Relaxed surfaces of CaPd2P2 (I4/mmm)

Miller indices refer to the conventional cell with roughly a = 4.2 Å, c = 9.7 Å. A slab's termination, or an adsorbate's site, needn't be the most stable one. Unless it was free, the lattice is the bulk crystal's, which may come from another functional.

A (103) slab (4 Ca, 8 P and 8 Pd atoms), relaxed in RPBE:
20
Lattice="4.2271 0 0 -2.1135 8.0033 0 0 0 24.0478" pbc="T T F"
Pd 2.114 1.78 7.731
P 0 7.148 7.986
Pd 0 0.111 8.127
P 0 2.627 8.229
Ca 2.114 4.939 8.222
P 0 3.645 10.226
Pd 0 6.128 10.282
Ca 2.114 1.205 10.583
P 2.114 6.912 11.226
Pd 2.114 4.317 11.332
Pd 0 2.949 12.716
P 0 0.354 12.822
Ca 0 6.061 13.465
Pd 2.114 1.138 13.766
P 2.114 3.62 13.822
Ca 0 2.326 15.826
P 2.114 4.639 15.818
Pd 2.114 7.154 15.921
P 2.114 0.117 16.061
Pd 0 5.486 16.316

A (103) slab with CO added as an adsorbate (1 C, 8 Ca, 1 O, 16 P and 16 Pd atoms), relaxed in RPBE with the first 20 atoms held:
42
Lattice="2.1135 8.0033 0 -8.4542 0 0 0 0 24.0478" pbc="T T F"
Pd -6.341 1.78 6.481
Pd -2.114 1.78 6.481
P -4.227 7.148 6.736
P 0 7.148 6.736
Pd -4.227 0.111 6.877
Pd 0 0.111 6.877
P -4.227 2.627 6.979
P 0 2.627 6.979
Ca -6.341 4.939 6.972
Ca -2.114 4.939 6.972
P -4.227 3.645 8.976
P 0 3.645 8.976
Pd -4.227 6.128 9.032
Pd 0 6.128 9.032
Ca -6.341 1.205 9.333
Ca -2.114 1.205 9.333
P -6.341 6.912 9.976
P -2.114 6.912 9.976
Pd -6.341 4.317 10.082
Pd -2.114 4.317 10.082
Pd -4.217 2.948 11.498
Pd -0.011 2.909 11.457
P 0.005 0.35 11.568
P -4.232 0.356 11.564
Ca -0.003 6.048 12.182
Ca -4.224 6.036 12.389
Pd -2.111 1.118 12.538
Pd -6.342 1.166 12.474
P -6.339 3.631 12.553
P -2.115 3.61 12.575
P -6.322 4.667 14.518
P -2.138 4.661 14.537
Ca -4.239 2.318 14.613
Ca 0.011 2.332 14.573
Pd -6.273 7.118 14.696
Pd -2.192 7.109 14.715
P -2.121 0.022 14.779
P -6.344 0.245 14.813
Pd -0.003 5.51 15.004
Pd -4.234 5.281 15.565
C -4.25 5.218 17.543
O -4.262 5.114 18.693

A (103) slab (8 Ca, 16 P and 16 Pd atoms), relaxed in RPBE with the first 20 atoms held:
40
Lattice="2.1135 8.0033 0 -8.4542 0 0 0 0 24.0478" pbc="T T F"
Pd -6.341 1.78 6.481
Pd -2.114 1.78 6.481
P -4.227 7.148 6.736
P 0 7.148 6.736
Pd -4.227 0.111 6.877
Pd 0 0.111 6.877
P -4.227 2.627 6.979
P 0 2.627 6.979
Ca -6.341 4.939 6.972
Ca -2.114 4.939 6.972
P -4.227 3.645 8.976
P 0 3.645 8.976
Pd -4.227 6.128 9.032
Pd 0 6.128 9.032
Ca -6.341 1.205 9.333
Ca -2.114 1.205 9.333
P -6.341 6.912 9.976
P -2.114 6.912 9.976
Pd -6.341 4.317 10.082
Pd -2.114 4.317 10.082
Pd -4.228 2.927 11.473
Pd 0 2.928 11.472
P -4.228 0.356 11.566
P 0 0.353 11.57
Ca -4.226 6.052 12.231
Ca -0.003 6.053 12.227
Pd -6.343 1.139 12.511
Pd -2.112 1.139 12.508
P -6.342 3.617 12.576
P -2.113 3.618 12.579
Ca -4.228 2.311 14.583
Ca -0.002 2.311 14.583
P -6.344 4.633 14.572
P -2.115 4.633 14.578
Pd -6.343 7.144 14.688
Pd -2.116 7.142 14.7
P -6.342 0.117 14.817
P -2.117 0.115 14.813
Pd -4.23 5.466 15.069
Pd -0.002 5.466 15.071
